Relaxed crystal structures

KLuZnTe3 (Cmcm), relaxed in r2SCAN:
{"group": "Cmcm", "cell": {"a": 4.33, "b": 15.74, "c": 11.513}, "sites": [["K", "4c", 0, 0.2479, 0.25], ["Lu", "4a", 0, 0, 0], ["Zn", "4c", 0, 0.5356, 0.25], ["Te", "4c", 0, 0.931, 0.25], ["Te", "8f", 0, 0.3724, 0.5593]]}

Lu3Os3Ga8Sb (Pm-3m), relaxed in r2SCAN:
{"group": "Pm-3m", "cell": {"a": 6.365}, "sites": [["Lu", "3c", 0, 0.5, 0.5], ["Os", "3d", 0.5, 0, 0], ["Ga", "8g", 0.2078, 0.2078, 0.2078], ["Sb", "1b", 0.5, 0.5, 0.5]]}

Lu2MgTe4 (Fd-3m), relaxed in r2SCAN:
{"group": "Fd-3m", "origin": 2, "cell": {"a": 12.374}, "sites": [["Lu", "16c", 0, 0, 0], ["Mg", "8b", 0.375, 0.375, 0.375], ["Te", "32e", 0.2446, 0.2446, 0.2446]]}
